Relaxed structures from a DFT study of H on N's site at the threading mixed (a+c) dislocation in GaN (P63mc)

They can include metastable forms and reference structures, such as a clean host or a free molecule. Learned potentials proposed many of the starting structures, and made any amorphous part.

The defect in the dipole's cell (Ga336HN335), relaxed in r2SCAN:
672
Lattice="19.2073 -19.3712 2.4399 18.9034 19.3712 -3.2153 0 0 10.3674" pbc="T T T"
N 16.956 11.99 -1.854
N 23.346 12.024 -1.85
N 21.724 9.229 -1.767
N 20.172 11.989 -1.75
N 15.48 14.839 -1.804
N 18.729 14.759 -1.653
N 21.924 14.761 -1.642
Ga 28.041 7.451 -1.519
Ga 13.671 10.165 -1.542
Ga 15.285 7.287 -1.369
Ga 26.465 10.169 -1.402
N 20.629 17.53 -1.432
N 17.453 17.563 -1.44
Ga 16.883 10.115 -1.257
Ga 23.341 10.189 -1.272
Ga 15.339 12.944 -1.309
Ga 24.91 7.434 -1.212
Ga 20.105 10.136 -1.169
Ga 24.95 12.928 -1.217
Ga 26.613 4.723 -1.126
Ga 18.532 7.343 -1.113
Ga 21.753 7.393 -1.089
Ga 18.577 12.892 -1.111
Ga 21.777 12.906 -1.099
Ga 17.157 15.69 -0.994
Ga 20.329 4.611 -0.888
Ga 23.506 4.66 -0.914
Ga 20.359 15.666 -0.938
Ga 28.588 2.094 -0.788
Ga 25.456 1.922 -0.68
Ga 19.083 18.445 -0.712
Ga 35.336 0.967 -0.629
Ga 32.203 1.263 -0.613
Ga 19.141 1.821 -0.61
Ga 22.301 1.871 -0.616
Ga 30.31 -0.505 -0.481
N 32.563 4.777 -0.379
Ga 21.062 -0.925 -0.284
Ga 24.221 -0.884 -0.309
Ga 27.359 -0.803 -0.324
N 7.075 4.64 -0.28
Ga 12.852 0.536 -0.124
Ga 34.167 3.781 -0.118
N 10.347 4.574 -0.11
N 8.856 7.397 -0.06
Ga 26.215 -3.628 0.032
Ga 9.882 0.841 0.028
Ga 3.565 0.915 0.049
Ga 6.73 0.911 0.036
N 31.308 -4.391 0.126
N 10.519 10.21 0.105
N 12.111 7.325 0.226
Ga 16.798 -3.802 0.318
Ga 29.488 -3.549 0.25
Ga 5.44 3.693 0.263
Ga 8.649 3.663 0.331
N 29.548 4.799 0.262
Ga 28.022 -6.375 0.365
N 13.707 4.408 0.407
N 27.977 7.473 0.422
N 13.718 10.179 0.43
Ga 7.206 6.468 0.456
N 26.437 10.194 0.542
Ga 11.921 3.575 0.56
Ga 10.421 6.413 0.644
N 15.319 7.28 0.603
N 23.377 10.229 0.64
Ga 31.273 -6.288 0.732
N 12.21 -4.771 0.72
Ga 31.182 4.076 0.708
N 24.882 7.433 0.737
N 16.917 10.116 0.706
N 15.379 12.962 0.66
N 24.92 12.969 0.731
Ga 15.404 -6.591 0.831
N 26.585 4.7 0.817
N 18.553 7.323 0.844
N 20.121 10.125 0.806
N 10.651 -7.435 0.871
N 17.126 4.499 0.942
Ga 29.602 6.604 0.876
N 21.751 7.429 0.898
Ga 12.076 9.206 0.873
N 18.587 12.896 0.852
N 21.754 12.917 0.86
N 33.479 -1.656 1.003
N 23.512 4.657 1.04
Ga 13.662 6.286 1.025
Ga 28.036 9.276 1.042
N 17.141 15.712 0.968
N 20.325 15.695 1.018
N 20.363 4.596 1.067
Ga 13.694 12.054 1.081
N 7.561 -7.38 1.212
Ga 13.853 -4.063 1.182
N 28.642 2.015 1.163
Ga 15.27 9.17 1.203
Ga 21.805 9.315 1.25
N 19.042 18.485 1.242
Ga 12.284 -6.584 1.326
N 9.231 -4.661 1.253
Ga 33.129 -3.537 1.251
N 35.356 1.022 1.331
N 32.235 1.342 1.326
N 19.172 1.783 1.348
N 22.334 1.846 1.341
N 25.491 1.892 1.28
Ga 26.491 6.543 1.308
Ga 24.912 9.267 1.296
N 30.291 -0.524 1.443
N 16.015 1.628 1.36
Ga 28.183 3.842 1.407
Ga 16.938 6.392 1.421
Ga 18.507 9.186 1.425
Ga 16.936 11.971 1.364
Ga 23.372 12.021 1.4
Ga 15.454 14.791 1.407
Ga 10.702 -9.239 1.486
N 6.165 -4.594 1.477
Ga 20.171 11.948 1.5
N 11.204 -1.984 1.558
N 24.246 -0.916 1.645
N 27.373 -0.844 1.625
Ga 15.612 3.498 1.604
Ga 20.181 6.466 1.582
Ga 23.35 6.518 1.553
Ga 18.71 14.726 1.572
Ga 21.906 14.74 1.587
N 8.06 -1.844 1.674
N 14.767 -1.37 1.706
N 17.909 -1.061 1.729
N 21.086 -0.962 1.673
Ga 35.142 -0.862 1.745
Ga 25.124 3.752 1.696
Ga 9.175 -6.499 1.763
Ga 10.837 -3.822 1.841
N 4.895 -1.831 1.752
N 12.836 0.567 1.806
Ga 18.813 3.655 1.764
Ga 21.993 3.711 1.789
N 34.139 3.863 1.816
Ga 17.431 17.522 1.784
Ga 20.602 17.504 1.795
Ga 32.109 -0.58 1.887
N 19.88 -3.751 2.026
N 23.037 -3.708 1.953
N 26.244 -3.668 1.994
N 3.591 0.939 2.004
N 6.755 0.939 1.99
N 9.897 0.883 1.98
Ga 27.15 1.044 1.997
Ga 30.355 1.48 2.031
N 23.066 -14.727 2.123
Ga 7.773 -3.702 2.119
Ga 17.676 0.826 2.114
Ga 20.81 0.915 2.091
Ga 23.969 0.96 2.059
Ga 33.849 2.01 2.128
N 19.897 -14.725 2.191
N 21.626 -6.487 2.193
N 24.819 -6.456 2.177
Ga 4.63 -3.691 2.243
N 29.51 -3.553 2.196
N 5.465 3.718 2.221
N 21.628 -11.982 2.271
N 24.825 -11.969 2.254
N 23.269 -9.224 2.264
N 26.485 -9.195 2.324
N 28.058 -6.395 2.33
N 16.777 -3.886 2.255
Ga 14.657 0.572 2.254
N 8.68 3.698 2.294
N 16.781 -14.661 2.384
N 18.474 -11.972 2.432
N 20.095 -9.248 2.36
N 18.478 -6.54 2.374
Ga 19.561 -1.884 2.447
Ga 22.721 -1.836 2.394
Ga 25.883 -1.784 2.389
Ga 29.047 -1.659 2.364
Ga 12.882 -1.402 2.405
Ga 9.708 -1.002 2.379
Ga 6.519 -0.931 2.444
N 7.228 6.487 2.416
Ga 19.606 -18.459 2.524
Ga 16.396 -2.039 2.536
Ga 3.344 -0.927 2.485
N 11.953 3.594 2.518
N 31.056 3.759 2.525
N 16.94 -9.26 2.617
N 10.454 6.429 2.61
Ga 21.473 -15.688 2.724
N 15.334 -11.941 2.75
N 31.342 -6.292 2.711
Ga 21.497 -4.621 2.695
Ga 24.673 -4.58 2.674
Ga 11.563 1.698 2.714
Ga 2.042 1.842 2.732
Ga 5.209 1.848 2.709
Ga 8.383 1.816 2.723
Ga 18.335 -15.682 2.837
Ga 23.24 -7.37 2.848
N 15.346 -6.563 2.769
Ga 27.93 -4.491 2.803
N 29.533 6.54 2.815
N 12.106 9.198 2.845
H 22.249 9.794 2.781
Ga 20.061 -12.923 2.941
Ga 23.221 -12.91 2.854
Ga 21.698 -10.155 2.94
Ga 24.874 -10.125 2.914
Ga 26.444 -7.324 2.905
Ga 18.395 -4.685 2.86
Ga 7.095 4.613 2.942
Ga 32.666 4.679 2.869
Ga 28.081 -10.112 3.041
N 13.793 -9.243 3.005
Ga 20.093 -7.411 2.953
N 13.735 -3.782 3
N 13.717 6.292 3.002
N 27.981 9.244 2.983
Ga 18.555 -10.166 3.118
Ga 29.677 -7.27 3.145
Ga 10.353 4.531 3.102
N 13.717 12.066 3.054
Ga 16.938 -12.89 3.177
N 12.202 -11.898 3.194
Ga 16.974 -7.444 3.234
N 33.121 -3.536 3.207
Ga 8.844 7.38 3.157
N 15.286 9.165 3.173
N 24.879 9.243 3.25
N 12.224 -6.527 3.265
Ga 15.325 -4.725 3.327
N 28.079 3.751 3.346
N 26.417 6.501 3.253
Ga 10.482 10.197 3.316
N 16.958 11.979 3.329
Ga 15.418 -10.148 3.444
N 10.65 -9.205 3.426
Ga 31.364 -4.426 3.366
N 16.937 6.355 3.384
Ga 12.068 7.298 3.435
N 18.473 9.157 3.375
N 23.383 12.059 3.357
N 15.485 14.834 3.379
N 15.526 3.505 3.537
Ga 29.688 4.745 3.507
N 20.118 6.382 3.526
N 23.23 6.548 3.499
N 20.215 11.84 3.456
N 18.747 14.717 3.533
N 21.921 14.745 3.54
Ga 13.828 -12.808 3.591
N 25.035 3.714 3.641
Ga 13.746 4.413 3.645
Ga 13.666 10.164 3.64
Ga 13.847 -7.448 3.665
N 9.121 -6.456 3.705
N 35.109 -0.824 3.697
N 18.751 3.603 3.72
N 21.936 3.664 3.741
Ga 28.026 7.449 3.665
N 17.459 17.546 3.744
N 10.745 -3.738 3.776
N 32.08 -0.567 3.823
Ga 15.271 7.284 3.813
Ga 26.481 10.175 3.787
N 20.63 17.521 3.752
Ga 12.274 -10.111 3.861
Ga 16.878 10.106 3.922
Ga 23.407 10.244 3.942
Ga 15.346 12.94 3.876
Ga 12.358 -4.727 3.965
N 20.756 0.864 4.045
N 23.904 0.905 4.014
N 27.075 0.988 3.957
N 30.287 1.364 3.971
Ga 24.869 7.433 3.975
Ga 24.978 12.954 3.978
Ga 10.72 -7.415 4.115
N 7.712 -3.651 4.065
N 17.621 0.777 4.063
N 33.843 2.088 4.077
Ga 26.601 4.729 4.059
Ga 18.5 7.319 4.057
Ga 20.169 9.879 4.113
Ga 18.611 12.824 4.062
Ga 21.769 12.88 4.079
N 4.58 -3.654 4.195
Ga 33.462 -1.73 4.222
N 14.619 0.541 4.187
Ga 17.068 4.539 4.156
Ga 21.561 7.543 4.175
Ga 17.17 15.667 4.186
Ga 20.362 15.654 4.245
N 22.67 -1.888 4.348
N 25.832 -1.842 4.344
N 28.969 -1.749 4.319
N 12.828 -1.33 4.34
N 9.651 -0.95 4.339
Ga 20.318 4.604 4.293
Ga 23.467 4.706 4.256
Ga 7.593 -7.375 4.448
N 19.51 -1.94 4.401
N 3.294 -0.886 4.44
N 6.462 -0.885 4.401
Ga 28.584 2.096 4.396
N 19.629 -18.427 4.48
Ga 9.263 -4.685 4.497
N 16.392 -2.12 4.487
Ga 25.447 1.934 4.501
Ga 19.085 18.439 4.471
N 21.448 -4.662 4.647
N 24.645 -4.616 4.634
Ga 35.336 0.967 4.555
Ga 32.203 1.263 4.571
Ga 15.987 1.703 4.584
Ga 19.138 1.815 4.574
Ga 22.301 1.877 4.567
N 21.491 -15.665 4.677
Ga 6.164 -4.607 4.711
Ga 30.309 -0.504 4.703
N 11.502 1.78 4.673
N 1.994 1.883 4.686
N 5.165 1.888 4.664
N 8.344 1.864 4.68
N 18.34 -15.648 4.787
N 23.23 -12.893 4.808
N 23.221 -7.386 4.803
N 18.319 -4.743 4.805
N 27.92 -4.543 4.773
Ga 11.152 -2.072 4.791
N 32.564 4.778 4.805
N 20.054 -12.906 4.891
N 21.684 -10.153 4.891
N 24.879 -10.122 4.872
N 20.049 -7.431 4.9
N 26.448 -7.34 4.869
Ga 8.03 -1.877 4.901
Ga 14.737 -1.29 4.943
Ga 21.062 -0.924 4.899
Ga 24.221 -0.881 4.874
Ga 27.357 -0.8 4.859
N 7.075 4.64 4.904
N 28.104 -10.112 5.006
Ga 4.866 -1.854 4.981
Ga 17.886 -1.003 4.952
N 16.909 -12.866 5.118
N 18.52 -10.165 5.063
N 29.713 -7.287 5.119
Ga 12.852 0.535 5.059
Ga 34.167 3.781 5.066
N 10.347 4.574 5.074
N 8.855 7.397 5.124
Ga 18.093 -17.512 5.243
N 16.906 -7.474 5.177
Ga 23.014 -3.675 5.179
Ga 26.215 -3.627 5.215
Ga 9.883 0.842 5.212
Ga 3.565 0.915 5.233
Ga 6.73 0.911 5.22
N 15.207 -4.817 5.265
N 31.309 -4.391 5.311
Ga 19.866 -3.711 5.258
N 10.517 10.21 5.288
Ga 19.95 -14.76 5.426
Ga 23.102 -14.754 5.353
N 15.361 -10.165 5.385
Ga 21.626 -6.461 5.425
Ga 24.802 -6.429 5.403
Ga 29.489 -3.55 5.434
Ga 5.44 3.693 5.447
N 29.547 4.798 5.446
N 12.109 7.325 5.41
N 13.759 -12.848 5.532
Ga 21.659 -11.993 5.504
Ga 24.835 -11.978 5.48
Ga 23.275 -9.215 5.494
Ga 26.471 -9.19 5.546
Ga 28.022 -6.374 5.548
Ga 16.798 -3.804 5.502
Ga 8.649 3.663 5.515
Ga 16.855 -14.712 5.625
Ga 20.121 -9.24 5.597
N 13.772 -7.483 5.605
Ga 18.5 -6.513 5.614
N 13.707 4.408 5.591
Ga 7.206 6.468 5.64
N 27.974 7.471 5.605
N 13.712 10.18 5.614
Ga 18.525 -11.991 5.671
Ga 11.921 3.574 5.744
N 26.408 10.189 5.728
N 12.209 -10.14 5.801
Ga 10.421 6.412 5.828
N 15.314 7.281 5.788
N 15.374 12.963 5.843
Ga 16.987 -9.271 5.859
Ga 31.274 -6.288 5.916
N 12.211 -4.771 5.903
Ga 31.182 4.077 5.891
N 24.879 7.414 5.917
N 16.902 10.116 5.89
N 23.253 10.16 5.878
N 24.906 12.953 5.922
Ga 15.398 -11.978 5.991
Ga 15.404 -6.591 6.014
N 26.586 4.694 6.001
N 18.545 7.32 6.027
N 18.572 12.905 6.019
N 21.741 12.928 6.031
N 10.654 -7.437 6.054
N 17.119 4.497 6.127
Ga 29.601 6.604 6.058
N 21.736 7.348 6.134
Ga 12.073 9.206 6.057
N 20.084 10.131 6.07
N 17.137 15.715 6.148
Ga 13.849 -9.274 6.25
N 33.481 -1.659 6.185
N 23.512 4.629 6.209
Ga 13.661 6.285 6.209
Ga 28.021 9.275 6.228
N 20.323 15.697 6.202
N 28.643 2.012 6.346
N 20.349 4.572 6.255
Ga 13.691 12.055 6.264
Ga 12.266 -11.937 6.437
N 7.568 -7.376 6.393
N 9.234 -4.659 6.437
Ga 13.853 -4.063 6.367
Ga 33.136 -3.539 6.436
Ga 15.262 9.171 6.385
N 19.041 18.485 6.425
Ga 12.286 -6.584 6.51
N 35.359 1.015 6.514
N 32.236 1.338 6.509
N 16.013 1.628 6.545
N 19.166 1.771 6.533
N 22.332 1.838 6.526
N 25.491 1.883 6.46
Ga 26.493 6.538 6.49
Ga 24.878 9.247 6.477
Ga 16.933 11.974 6.544
N 30.293 -0.526 6.627
Ga 28.185 3.839 6.591
Ga 16.934 6.391 6.605
Ga 18.482 9.186 6.617
Ga 21.694 9.211 6.639
Ga 23.337 12.008 6.575
Ga 15.452 14.793 6.59
Ga 10.703 -9.24 6.671
N 6.174 -4.58 6.659
N 11.204 -1.983 6.742
Ga 23.357 6.48 6.715
Ga 20.152 11.972 6.656
Ga 18.704 14.731 6.749
N 24.246 -0.919 6.829
N 27.374 -0.847 6.808
Ga 15.605 3.498 6.787
Ga 20.163 6.435 6.77
Ga 21.903 14.743 6.769
Ga 9.181 -6.498 6.946
N 4.893 -1.834 6.937
N 8.062 -1.839 6.858
N 14.765 -1.372 6.89
N 17.906 -1.066 6.914
N 21.085 -0.966 6.857
Ga 35.147 -0.871 6.926
Ga 18.802 3.641 6.946
Ga 25.125 3.742 6.873
Ga 10.84 -3.822 7.025
N 12.835 0.567 6.989
Ga 21.991 3.702 6.972
N 34.142 3.86 6.999
Ga 17.43 17.524 6.967
Ga 20.6 17.505 6.979
N 23.037 -3.71 7.136
Ga 32.112 -0.582 7.07
N 18.045 -17.463 7.197
N 19.879 -3.753 7.209
N 26.244 -3.669 7.177
N 3.591 0.938 7.188
N 6.754 0.939 7.174
N 9.897 0.885 7.164
Ga 23.969 0.956 7.243
Ga 27.151 1.041 7.18
Ga 30.357 1.479 7.215
N 23.066 -14.727 7.307
Ga 7.779 -3.695 7.305
Ga 17.671 0.82 7.299
Ga 20.808 0.909 7.275
Ga 33.852 2.006 7.311
N 19.897 -14.725 7.375
N 24.824 -11.969 7.438
N 23.269 -9.225 7.448
N 21.626 -6.487 7.377
N 24.818 -6.457 7.361
N 16.775 -3.888 7.44
Ga 4.628 -3.695 7.425
N 29.511 -3.554 7.38
Ga 14.655 0.571 7.438
N 5.465 3.717 7.404
N 21.628 -11.982 7.455
N 20.094 -9.249 7.544
N 26.484 -9.195 7.508
N 28.057 -6.395 7.514
Ga 29.048 -1.661 7.548
N 8.68 3.698 7.478
N 16.782 -14.66 7.568
N 18.474 -11.972 7.615
N 18.477 -6.541 7.557
Ga 19.56 -1.887 7.631
Ga 22.721 -1.838 7.577
Ga 25.883 -1.786 7.573
Ga 12.881 -1.402 7.589
Ga 9.709 -1 7.563
Ga 6.519 -0.931 7.628
N 7.229 6.487 7.6
Ga 19.606 -18.459 7.708
Ga 16.394 -2.042 7.72
Ga 3.344 -0.929 7.669
N 11.954 3.595 7.702
N 31.06 3.757 7.706
N 16.939 -9.26 7.801
N 10.458 6.43 7.794
Ga 21.473 -15.688 7.907
N 15.333 -11.941 7.933
N 31.34 -6.292 7.894
Ga 21.497 -4.622 7.879
Ga 24.672 -4.581 7.858
Ga 11.564 1.699 7.899
Ga 2.043 1.841 7.916
Ga 5.209 1.848 7.893
Ga 8.383 1.817 7.906
Ga 18.335 -15.682 8.021
Ga 23.22 -12.91 8.037
Ga 23.24 -7.37 8.032
N 15.344 -6.565 7.953
Ga 18.394 -4.687 8.044
Ga 27.929 -4.491 7.987
N 29.542 6.54 7.997
N 12.111 9.198 8.03
Ga 20.061 -12.923 8.125
Ga 21.697 -10.155 8.123
Ga 24.873 -10.125 8.098
Ga 20.092 -7.412 8.136
Ga 26.443 -7.324 8.089
Ga 7.095 4.613 8.126
Ga 32.669 4.677 8.051
Ga 28.08 -10.112 8.224
N 13.789 -9.243 8.19
N 13.733 -3.785 8.185
N 13.726 6.295 8.187
N 27.98 9.245 8.167
N 13.716 12.066 8.238
Ga 18.554 -10.166 8.302
Ga 29.676 -7.27 8.329
Ga 10.354 4.531 8.286
Ga 8.845 7.38 8.341
Ga 16.938 -12.889 8.36
N 12.2 -11.898 8.378
Ga 16.973 -7.444 8.418
N 12.22 -6.529 8.449
N 33.119 -3.535 8.39
N 26.442 6.495 8.435
N 15.299 9.169 8.358
N 24.872 9.236 8.415
Ga 15.323 -4.727 8.512
Ga 31.362 -4.425 8.547
N 28.088 3.747 8.53
Ga 10.485 10.197 8.5
Ga 15.415 -10.148 8.628
N 10.639 -9.207 8.612
N 16.967 6.373 8.571
Ga 12.072 7.299 8.62
N 18.511 9.185 8.577
N 15.535 3.513 8.721
Ga 29.694 4.745 8.69
N 20.169 6.426 8.727
N 23.335 6.454 8.672
Ga 13.828 -12.807 8.775
Ga 13.844 -7.449 8.849
N 25.059 3.689 8.824
Ga 13.752 4.417 8.832
N 9.113 -6.461 8.889
N 35.108 -0.824 8.879
N 18.764 3.617 8.904
N 21.945 3.662 8.927
Ga 12.268 -10.111 9.045
N 10.742 -3.74 8.96
N 32.08 -0.568 9.007
Ga 12.356 -4.729 9.15
N 27.082 0.981 9.141
N 17.624 0.784 9.247
N 20.755 0.862 9.229
N 23.906 0.901 9.2
N 30.289 1.362 9.154
Ga 10.715 -7.416 9.3
N 7.707 -3.656 9.25
N 33.843 2.088 9.26
Ga 17.077 4.55 9.34
N 4.578 -3.655 9.377
Ga 33.462 -1.729 9.406
N 14.62 0.544 9.371
N 22.669 -1.889 9.532
N 25.833 -1.843 9.528
N 28.971 -1.752 9.503
N 12.828 -1.33 9.524
N 9.65 -0.952 9.523
Ga 7.584 -7.382 9.639
N 19.51 -1.94 9.585
N 3.294 -0.887 9.623
N 6.462 -0.886 9.584
N 19.63 -18.432 9.664
Ga 9.26 -4.689 9.681
N 16.393 -2.118 9.671
N 21.448 -4.663 9.831
N 24.645 -4.616 9.818
Ga 15.989 1.707 9.767
N 5.165 1.888 9.848
N 21.491 -15.666 9.861
Ga 6.157 -4.614 9.899
N 11.502 1.78 9.857
N 1.994 1.883 9.869
N 8.344 1.864 9.863
N 18.341 -15.65 9.971
N 23.23 -12.894 9.992
N 23.221 -7.386 9.987
N 18.319 -4.743 9.989
N 27.92 -4.543 9.957
Ga 11.152 -2.072 9.975
N 20.055 -12.906 10.075
N 21.684 -10.153 10.074
N 24.88 -10.123 10.056
N 20.049 -7.431 10.084
N 26.448 -7.341 10.053
Ga 8.028 -1.88 10.085
Ga 14.738 -1.287 10.128
Ga 17.887 -1 10.135
N 18.52 -10.166 10.246
N 28.105 -10.112 10.19
Ga 4.866 -1.856 10.164
N 16.91 -12.867 10.302
N 29.713 -7.287 10.303
Ga 18.094 -17.515 10.426
N 16.906 -7.474 10.36
N 15.208 -4.816 10.449
Ga 19.866 -3.712 10.442
Ga 23.013 -3.676 10.363
Ga 23.102 -14.754 10.536
Ga 19.951 -14.761 10.609
N 15.362 -10.165 10.569
Ga 21.626 -6.462 10.609
Ga 24.802 -6.429 10.587
N 13.762 -12.849 10.715
Ga 21.659 -11.993 10.688
Ga 24.835 -11.978 10.664
Ga 23.276 -9.215 10.677
Ga 26.472 -9.19 10.73
Ga 16.857 -14.713 10.808
Ga 20.122 -9.241 10.781
N 13.772 -7.482 10.789
Ga 18.5 -6.512 10.798
Ga 18.526 -11.991 10.854
N 12.209 -10.139 10.984
Ga 16.988 -9.271 11.043
Ga 15.4 -11.978 11.175
Ga 13.849 -9.273 11.433
Ga 12.272 -11.937 11.62
N 18.044 -17.463 12.38
